Relaxed structures from a DFT study of randomly placed Si vacancies in CoSi2 (Fm-3m); 2.9 per 100 lattice sites, or 4% of the Si sites

They can include metastable forms, forms that only their symmetry keeps from distorting, and reference structures, such as a clean host or a free molecule. Many lattices were held, and may come from another functional. Learned potentials proposed many of the starting structures, and made any amorphous part.

A periodic cell (69 Co and 132 Si atoms), relaxed in PBEsol with the lattice free:
201
Lattice="5.2959 -7.9575 7.9796 -10.5357 -7.9087 -2.6485 7.9018 -7.9168 -10.5705" pbc="T T T"
Si -1.206 -14.432 -11.945
Co -2.609 -13.203 -10.612
Co 5.225 -10.564 -10.604
Co 0.139 -15.696 -10.511
Co 2.628 -13.381 -10.358
Si -1.27 -17.125 -9.269
Si 1.364 -17.144 -9.255
Si -1.282 -11.919 -9.264
Si 6.561 -11.873 -9.25
Si 3.939 -9.223 -9.263
Si 6.596 -9.239 -9.279
Si -3.909 -14.537 -9.239
Si -1.335 -14.531 -9.246
Si 3.928 -11.856 -9.232
Si 1.344 -11.837 -9.222
Co 2.739 -15.732 -8.083
Co 0.13 -13.309 -8.033
Co 5.167 -13.281 -8.015
Co -2.626 -10.595 -7.976
Co 0.038 -18.437 -7.927
Co -2.61 -15.881 -7.876
Co -5.226 -13.216 -7.899
Co 2.639 -10.5 -7.899
Co 7.909 -10.54 -7.932
Co 5.288 -7.945 -7.914
Si 1.401 -17.089 -6.659
Si -1.256 -11.935 -6.688
Si 6.544 -11.924 -6.655
Si 1.292 -19.796 -6.559
Si 3.928 -19.833 -6.575
Si 3.964 -17.141 -6.641
Si -3.913 -14.533 -6.563
Si -1.251 -14.525 -6.612
Si 1.394 -14.526 -6.624
Si 3.956 -14.516 -6.568
Si 6.558 -14.544 -6.623
Si -6.574 -11.871 -6.61
Si -3.902 -11.895 -6.588
Si 1.342 -11.902 -6.614
Si 3.949 -11.876 -6.602
Si 9.214 -11.866 -6.588
Si 6.594 -9.263 -6.569
Si -3.942 -9.239 -6.643
Si -1.33 -9.224 -6.646
Si 1.293 -9.178 -6.617
Si 3.977 -9.249 -6.552
Si 3.97 -6.6 -6.597
Si -1.276 -17.173 -6.546
Co 2.654 -18.442 -5.295
Co 5.255 -15.854 -5.261
Co 0.073 -15.802 -5.262
Co -2.547 -13.2 -5.265
Co 7.87 -13.217 -5.307
Co -5.238 -10.553 -5.285
Co -0.013 -10.561 -5.344
Co -2.649 -7.858 -5.339
Co 2.639 -7.916 -5.259
Co 2.69 -23.717 -5.218
Co 2.652 -13.197 -5.243
Co 5.287 -10.595 -5.227
Si 1.37 -19.818 -3.953
Si 3.969 -19.789 -3.954
Si 9.158 -17.29 -3.981
Si 6.574 -17.207 -3.963
Si -3.91 -14.527 -3.962
Si -6.573 -11.868 -3.954
Si -3.913 -11.873 -3.956
Si 1.311 -11.852 -3.989
Si 9.23 -11.903 -3.997
Si -9.229 -9.212 -3.97
Si -6.577 -9.209 -3.979
Si -3.91 -9.239 -3.984
Si -1.322 -9.218 -4.006
Si -1.305 -6.601 -3.966
Si 1.296 -6.602 -3.954
Si -3.949 -6.55 -3.995
Si 1.309 -3.971 -3.968
Si 1.316 -17.187 -3.925
Si 3.96 -17.174 -3.902
Si -1.266 -17.123 -3.94
Si -1.22 -14.456 -3.88
Si 1.349 -14.495 -3.897
Si 3.942 -14.543 -3.921
Si 6.584 -14.541 -3.932
Si 9.193 -14.528 -3.94
Si 11.789 -14.534 -3.875
Si -1.27 -11.861 -3.922
Si 3.946 -11.888 -3.904
Si 6.614 -11.91 -3.905
Si 1.302 -9.255 -3.949
Si 3.9 -9.297 -3.894
Si 6.668 -9.338 -3.871
Si 3.981 -6.629 -3.928
Si 6.661 -19.915 -3.766
Co -0.07 -18.596 -2.688
Co -5.229 -7.893 -2.697
Co 5.297 -18.509 -2.579
Co 2.618 -15.863 -2.572
Co 7.899 -15.907 -2.642
Co -2.576 -15.806 -2.612
Co -5.253 -13.202 -2.649
Co 5.253 -13.221 -2.589
Co -7.889 -10.51 -2.622
Co -2.596 -10.524 -2.605
Co 5.298 -7.987 -2.619
Co -0.032 -7.947 -2.596
Co -2.611 -5.32 -2.577
Co 2.636 -5.28 -2.64
Co 10.449 -13.159 -2.538
Co 0.131 -13.08 -2.496
Co 8.032 -10.674 -2.515
Co 2.535 -10.647 -2.523
Si -6.523 -6.561 -1.385
Si 1.328 -19.853 -1.315
Si 1.288 -17.259 -1.319
Si -1.305 -17.198 -1.304
Si 3.967 -17.163 -1.269
Si 6.596 -17.168 -1.25
Si -3.985 -14.557 -1.305
Si 9.237 -14.615 -1.289
Si -1.271 -14.506 -1.276
Si 6.627 -14.522 -1.294
Si 11.838 -14.528 -1.278
Si -6.582 -11.873 -1.318
Si -3.928 -11.893 -1.325
Si -1.344 -11.89 -1.261
Si 3.974 -11.865 -1.268
Si 6.599 -11.919 -1.276
Si 3.958 -9.274 -1.284
Si 6.651 -9.259 -1.279
Si -6.533 -9.216 -1.3
Si -3.95 -9.223 -1.297
Si 1.315 -9.227 -1.268
Si -9.162 -9.141 -1.276
Si -3.931 -6.645 -1.253
Si 1.328 -6.606 -1.312
Si 3.969 -6.612 -1.329
Si -4.013 -4.054 -1.266
Si -1.299 -3.956 -1.306
Si 1.32 -3.925 -1.321
Si 1.315 -14.538 -1.246
Si 3.886 -14.469 -1.242
Si -1.31 -9.256 -1.198
Si -1.329 -6.642 -1.243
Co 0.013 -15.895 0.035
Co 5.264 -15.782 0.041
Co -2.688 -13.254 0.011
Co 8.031 -13.168 -0.025
Co 2.47 -13.02 0.019
Co 0.104 -10.672 0.031
Co -5.233 -10.598 0.026
Co 5.322 -10.563 0.046
Co 2.654 -7.902 0.019
Co 0.018 -5.269 0.014
Co -2.681 -7.932 0.161
Si -1.296 -14.514 1.347
Si 6.685 -14.508 1.33
Si 3.88 -14.446 1.294
Si -1.342 -11.944 1.28
Si 3.992 -11.902 1.333
Si 6.636 -11.905 1.35
Si 1.342 -9.252 1.321
Si 3.924 -9.28 1.342
Si -1.274 -6.612 1.345
Si 1.317 -6.606 1.344
Si 1.34 -3.954 1.338
Si -1.285 -17.196 1.389
Si -3.975 -14.562 1.369
Si 1.284 -14.48 1.356
Si -6.572 -11.89 1.351
Si -3.95 -11.933 1.378
Si 9.261 -11.931 1.427
Si -3.875 -9.377 1.394
Si -1.264 -9.336 1.364
Si 6.628 -9.244 1.368
Si 3.968 -6.608 1.352
Co 5.292 -13.241 2.649
Co 0.057 -13.065 2.634
Co 2.528 -10.709 2.567
Co -2.595 -15.831 2.693
Co -5.317 -13.24 2.705
Co 7.917 -10.581 2.713
Co 0.02 -7.96 2.668
Co 5.229 -7.982 2.685
Co 2.64 -5.289 2.678
Co -2.533 -10.691 2.759
Si -1.219 -14.471 3.943
Si -3.902 -14.49 4.009
Si 3.944 -11.932 3.991
Si -1.295 -9.274 4.017
Si 1.278 -9.344 3.995
Si 3.878 -9.342 3.955
Si 6.59 -9.251 4.021
Si 3.918 -6.652 4.012
Si 1.322 -6.631 3.994
Si 1.393 -11.964 4.074
Co -2.477 -13.094 5.25
Co -0.096 -10.765 5.287
Co 5.259 -10.586 5.311
Co 2.592 -7.997 5.329
Si 3.969 -9.247 6.666

A periodic cell (69 Co and 132 Si atoms), relaxed in PBEsol with the lattice free:
201
Lattice="7.942 7.9362 -5.2934 -10.5594 7.9168 -2.6307 -0.0054 7.931 13.2176" pbc="T T T"
Si -3.9 14.55 -6.658
Si -1.228 14.505 -6.654
Co 0.008 10.58 -5.295
Co -2.602 13.224 -5.319
Si 3.971 6.6 -3.965
Si -1.299 9.235 -3.966
Si 6.689 9.222 -4.047
Si 1.353 9.258 -3.975
Si 3.985 9.27 -3.985
Si -3.92 11.888 -3.975
Si -1.304 11.899 -3.959
Si 1.341 11.898 -3.978
Si -3.964 14.506 -3.977
Si -1.288 14.55 -3.992
Si -3.974 9.282 -3.936
Si 4.028 11.968 -3.905
Si 1.361 14.548 -3.933
Co -7.828 10.688 -2.769
Co 0.057 7.908 -2.657
Co 5.326 7.945 -2.699
Co -5.365 13.109 -2.737
Co 2.71 5.189 -2.573
Co -5.247 7.943 -2.608
Co -2.605 10.574 -2.639
Co 2.686 10.598 -2.648
Co 0.014 13.226 -2.643
Co -2.64 15.832 -2.646
Si -1.325 3.93 -1.352
Si 1.226 3.904 -1.416
Si 3.972 6.641 -1.352
Si -9.156 9.284 -1.391
Si 6.642 9.256 -1.361
Si -4.01 14.476 -1.386
Si -3.986 3.974 -1.339
Si -6.594 6.587 -1.342
Si -3.94 6.6 -1.304
Si -1.291 6.61 -1.34
Si 1.343 6.573 -1.316
Si 3.981 9.227 -1.325
Si -6.586 9.288 -1.329
Si -3.932 9.275 -1.302
Si -1.265 9.255 -1.324
Si 1.352 9.264 -1.337
Si -6.579 11.872 -1.275
Si -3.979 11.876 -1.327
Si -1.292 11.896 -1.314
Si 1.362 11.921 -1.319
Si 4.028 11.882 -1.321
Si -1.303 14.551 -1.306
Si 1.297 14.565 -1.304
Si -3.918 17.171 -1.284
Si -1.33 17.19 -1.315
Co 2.782 13.328 -0.115
Co -2.653 2.671 0.02
Co -0.015 5.24 -0.016
Co -5.274 5.288 0.017
Co -7.877 7.939 -0.009
Co -2.606 7.935 -0.027
Co 2.623 7.93 0.016
Co 5.319 10.534 -0.003
Co 0.057 10.584 0.024
Co -7.911 13.201 0.029
Co -2.655 13.221 -0.027
Co -5.266 15.825 -0.011
Co -0.008 15.909 0.042
Co -2.596 18.555 0.037
Co -5.273 10.541 0.065
Si 1.355 3.965 1.296
Si -3.919 6.612 1.312
Si -1.327 6.589 1.293
Si 1.299 6.589 1.328
Si 3.961 6.581 1.298
Si -9.238 9.228 1.321
Si 3.974 9.247 1.32
Si -1.305 9.257 1.322
Si -9.267 11.898 1.33
Si -3.958 11.919 1.327
Si -1.3 11.918 1.305
Si 3.996 11.903 1.309
Si 6.616 11.905 1.308
Si 1.407 11.966 1.26
Si -6.6 14.544 1.343
Si -3.943 14.545 1.347
Si 1.349 14.538 1.285
Si 4.024 14.511 1.334
Si -1.331 14.553 1.323
Si -3.935 17.175 1.319
Si 1.325 17.225 1.35
Si -1.362 4.014 1.373
Si -6.542 9.19 1.408
Si -3.933 9.216 1.351
Si 1.27 9.183 1.376
Si -6.598 11.885 1.355
Si -1.27 17.254 1.412
Si -1.278 19.862 1.366
Co 0.022 2.636 2.582
Co -2.629 10.615 2.631
Co 2.629 10.568 2.612
Co 0.033 13.233 2.617
Co 2.67 15.852 2.601
Co -0.109 7.817 2.727
Co -7.935 10.557 2.659
Co -5.276 13.227 2.673
Co 5.327 13.19 2.706
Co -2.621 15.878 2.686
Co -5.234 18.498 2.662
Co -2.62 5.453 2.815
Co -5.161 7.817 2.765
Co 0.09 18.614 2.768
Co -2.5 21.235 2.783
Si -1.323 3.929 3.95
Si 1.312 9.234 3.945
Si -1.336 9.259 3.937
Si -9.31 11.946 3.899
Si 1.342 6.613 3.978
Si -6.588 9.232 3.984
Si -3.922 9.27 3.955
Si 3.981 9.253 3.966
Si -6.602 11.886 3.988
Si -3.952 11.899 3.987
Si -1.308 11.923 3.956
Si 1.338 11.902 3.959
Si 3.968 11.869 3.962
Si -6.599 14.537 3.994
Si -3.957 14.541 4.023
Si -1.323 14.509 3.998
Si 1.34 14.546 3.955
Si 6.633 14.538 4.001
Si 3.998 14.562 3.955
Si -3.99 17.136 4.028
Si 1.328 17.135 3.966
Si -6.571 17.163 3.989
Si -1.316 17.205 4.015
Si -3.931 19.837 3.992
Si 6.693 11.958 4.056
Si -1.385 19.747 4.06
Co -2.65 7.716 5.066
Co -0.134 5.401 5.193
Co -7.993 13.233 5.237
Co 5.343 16.011 5.176
Co 2.544 18.625 5.176
Co 0.009 21.13 5.155
Co 2.634 7.95 5.313
Co -5.235 10.541 5.311
Co -0.006 10.566 5.262
Co 2.686 13.239 5.281
Co 0.007 15.842 5.308
Co -2.651 13.18 5.361
Co -5.318 15.823 5.405
Co -2.719 18.453 5.381
Si -1.369 9.161 6.448
Si 4.029 14.632 6.531
Si 3.937 17.27 6.537
Si -1.369 6.613 6.641
Si 1.216 6.681 6.615
Si -3.89 9.153 6.552
Si 1.295 9.258 6.62
Si -6.625 11.887 6.563
Si -1.289 11.866 6.638
Si 1.348 11.89 6.593
Si 3.968 11.887 6.611
Si -1.327 14.534 6.643
Si 1.349 14.535 6.611
Si -9.301 14.555 6.568
Si 6.594 14.611 6.575
Si -1.334 17.149 6.645
Si 1.334 17.22 6.587
Si -1.307 19.823 6.592
Si 1.283 19.876 6.585
Si -3.899 11.79 6.691
Si -4.027 14.436 6.697
Si -6.645 14.457 6.673
Si -6.684 17.109 6.722
Si -4.077 17.217 6.725
Si -4.021 19.829 6.654
Co 2.654 10.535 7.942
Co 0.042 13.223 7.948
Co 5.282 13.269 7.879
Co 2.681 15.881 7.893
Co -0.148 8.041 7.976
Co -2.5 10.397 7.978
Co -5.348 13.05 8.032
Co -2.704 15.846 7.957
Co -8.026 15.698 8.058
Co -5.433 18.576 8.054
Si -4.033 9.287 9.231
Si -3.87 11.828 9.247
Si -1.323 11.91 9.232
Si 3.969 11.918 9.198
Si 1.335 9.203 9.256
Si 1.33 11.867 9.257
Si -6.54 14.53 9.309
Si -3.994 14.497 9.272
Si -1.306 14.539 9.251
Si 1.404 14.506 9.278
Si -6.639 17.093 9.275
Co -0.109 10.464 10.447
Co -10.431 15.801 10.491
Co -2.631 13.215 10.571
Si -1.334 9.263 11.923
Si 1.327 9.317 11.86

A periodic cell (69 Co and 132 Si atoms), relaxed in PBEsol with the lattice free:
201
Lattice="10.5645 -2.6503 7.929 2.6311 13.2221 0.0036 -5.2837 2.6524 13.2179" pbc="T T T"
Si 1.322 1.319 1.328
Si 1.286 3.937 1.32
Si 1.245 6.525 1.261
Si 1.28 9.225 1.331
Si 3.969 11.899 1.334
Co 2.627 5.263 2.611
Co 2.624 10.565 2.633
Co 2.647 0.034 2.675
Co -0.015 2.614 2.67
Si 3.983 6.584 3.938
Si 3.964 9.239 3.935
Si -1.332 1.275 3.976
Si 1.325 1.328 4.011
Si 3.934 1.386 4.016
Si 3.96 3.945 3.97
Si 1.324 3.952 3.97
Si 1.321 6.555 3.98
Si 6.633 6.615 3.95
Si 1.296 9.227 3.952
Si 6.597 9.247 3.962
Si 1.311 11.89 3.969
Si 3.946 11.895 3.963
Si 6.593 11.907 3.966
Co 5.3 0.027 5.25
Co 5.349 5.249 5.25
Co 2.65 7.92 5.26
Co 7.915 7.962 5.337
Co -0.004 10.568 5.298
Co 5.275 10.573 5.274
Co 2.646 13.195 5.326
Co 2.576 2.698 5.404
Co 0.047 5.214 5.387
Si 6.582 -1.298 6.641
Si -1.302 1.35 6.603
Si 3.983 1.316 6.639
Si 6.584 1.336 6.616
Si 6.646 3.92 6.59
Si -1.39 3.963 6.62
Si 4.024 3.968 6.6
Si 9.224 3.987 6.627
Si -1.359 6.626 6.6
Si 1.319 6.638 6.613
Si 3.958 6.566 6.565
Si 6.597 6.596 6.611
Si 9.212 6.596 6.644
Si 1.327 9.238 6.601
Si 3.941 9.256 6.601
Si 1.29 11.91 6.641
Si 3.975 11.875 6.643
Si 6.617 11.898 6.579
Si 1.399 1.213 6.671
Si 6.587 9.289 6.651
Si 9.151 9.315 6.722
Co 8.042 0.101 7.838
Co 0.12 2.722 7.814
Co 10.431 2.513 7.853
Co 2.592 5.204 7.851
Co -0.005 7.948 7.942
Co 5.248 7.904 7.894
Co 2.757 -0.114 8.026
Co 5.307 2.691 7.979
Co 7.874 5.27 7.978
Co 10.476 7.935 7.996
Co 2.609 10.562 7.958
Co -0.02 13.304 7.952
Co 7.831 10.675 8.082
Si 6.713 -1.263 9.18
Si 9.242 -1.34 9.245
Si 1.358 1.343 9.215
Si 6.611 1.293 9.237
Si -1.272 1.425 9.199
Si 3.97 1.353 9.244
Si -1.29 3.994 9.202
Si 1.357 6.614 9.245
Si 3.934 6.558 9.187
Si 9.214 1.314 9.337
Si 9.196 3.899 9.264
Si 1.31 3.992 9.269
Si 3.981 4.013 9.288
Si -1.336 6.637 9.253
Si 6.521 6.59 9.264
Si 9.196 6.569 9.321
Si 1.372 9.202 9.313
Si 6.568 9.195 9.278
Si 9.117 9.184 9.348
Si 11.874 9.238 9.253
Si -1.321 9.287 9.25
Si 4.003 9.286 9.254
Si -1.329 11.924 9.256
Si 3.903 11.932 9.254
Si 1.316 11.95 9.26
Si 6.549 4.008 9.375
Co 5.217 -0.115 10.433
Co -2.674 2.712 10.509
Co 5.405 10.771 10.46
Co 2.649 2.677 10.567
Co 10.554 5.192 10.578
Co -0.013 5.325 10.562
Co 2.789 7.868 10.63
Co -2.634 7.962 10.586
Co 10.525 10.545 10.555
Co 0.03 10.578 10.576
Co 2.643 13.306 10.573
Co 7.849 2.614 10.666
Co 5.224 5.38 10.73
Co 7.768 7.774 10.724
Si 3.95 1.272 11.798
Si 4.059 9.375 11.792
Si 6.493 1.226 11.874
Si 9.245 1.291 11.933
Si -1.343 1.387 11.874
Si 1.336 1.368 11.917
Si 3.96 3.914 11.938
Si -3.981 4.003 11.899
Si -1.337 3.998 11.871
Si 1.335 4.028 11.882
Si 9.26 6.545 11.923
Si -1.31 6.638 11.911
Si 1.321 6.65 11.87
Si 9.216 9.21 11.903
Si -1.312 9.281 11.901
Si 1.38 9.262 11.889
Si 6.573 9.321 11.851
Si -1.341 11.913 11.882
Si 1.337 11.941 11.88
Si 9.206 11.864 11.869
Si 4.045 12.009 11.903
Si -1.324 14.572 11.868
Si 6.464 3.851 11.988
Si 9.268 3.882 11.955
Si 6.616 11.943 11.956
Co 5.272 7.839 13.018
Co 7.827 5.262 13.146
Co 2.76 5.421 13.107
Co 7.878 -0.037 13.192
Co 0.006 2.714 13.199
Co -2.622 5.298 13.237
Co 0.022 7.966 13.219
Co 7.907 10.549 13.238
Co -2.695 10.561 13.205
Co 2.724 10.62 13.166
Co -0.005 13.243 13.202
Co -2.642 15.853 13.217
Co 5.125 2.447 13.318
Co 5.372 13.345 13.322
Si 3.996 9.205 14.443
Si 1.267 1.349 14.523
Si 6.542 3.925 14.52
Si 1.409 4.023 14.476
Si 3.981 4.025 14.503
Si 1.359 6.627 14.52
Si 4.021 6.631 14.521
Si 6.588 6.612 14.49
Si 9.207 6.582 14.518
Si 6.543 9.192 14.467
Si -1.33 9.262 14.533
Si 1.376 9.279 14.518
Si -1.34 11.897 14.514
Si 1.328 11.904 14.501
Si 3.986 11.943 14.533
Si 1.308 14.588 14.529
Si 6.619 1.302 14.556
Si -1.304 3.99 14.565
Si -1.277 6.613 14.553
Si 9.261 9.262 14.558
Si 6.592 11.882 14.551
Si 9.174 11.93 14.564
Co 2.753 2.561 15.708
Co 5.148 0.134 15.809
Co 7.902 7.943 15.829
Co 5.256 10.53 15.818
Co 0.017 10.578 15.831
Co 7.871 2.67 15.886
Co 0.076 5.278 15.878
Co 5.306 5.305 15.87
Co 2.69 7.925 15.861
Co 2.615 13.231 15.851
Si 1.334 1.337 17.144
Si 1.422 3.906 17.122
Si 3.973 3.933 17.105
Si 9.147 11.993 17.135
Si 6.482 1.413 17.231
Si 6.574 3.981 17.236
Si 1.423 6.545 17.222
Si 3.986 6.599 17.2
Si 6.607 6.637 17.191
Si 3.946 9.282 17.212
Si 6.589 9.263 17.177
Si 3.934 11.887 17.162
Si 6.541 11.92 17.173
Si 3.912 1.351 17.26
Co 5.269 7.959 18.522
Co 7.892 10.614 18.487
Co 5.197 13.202 18.545
Co 5.149 2.762 18.643
Co 2.765 5.162 18.563
Si 3.94 1.272 19.835
Si 6.635 3.977 19.844
Si 6.545 6.581 19.832
Si 6.567 9.294 19.852
Si 6.549 11.887 19.853
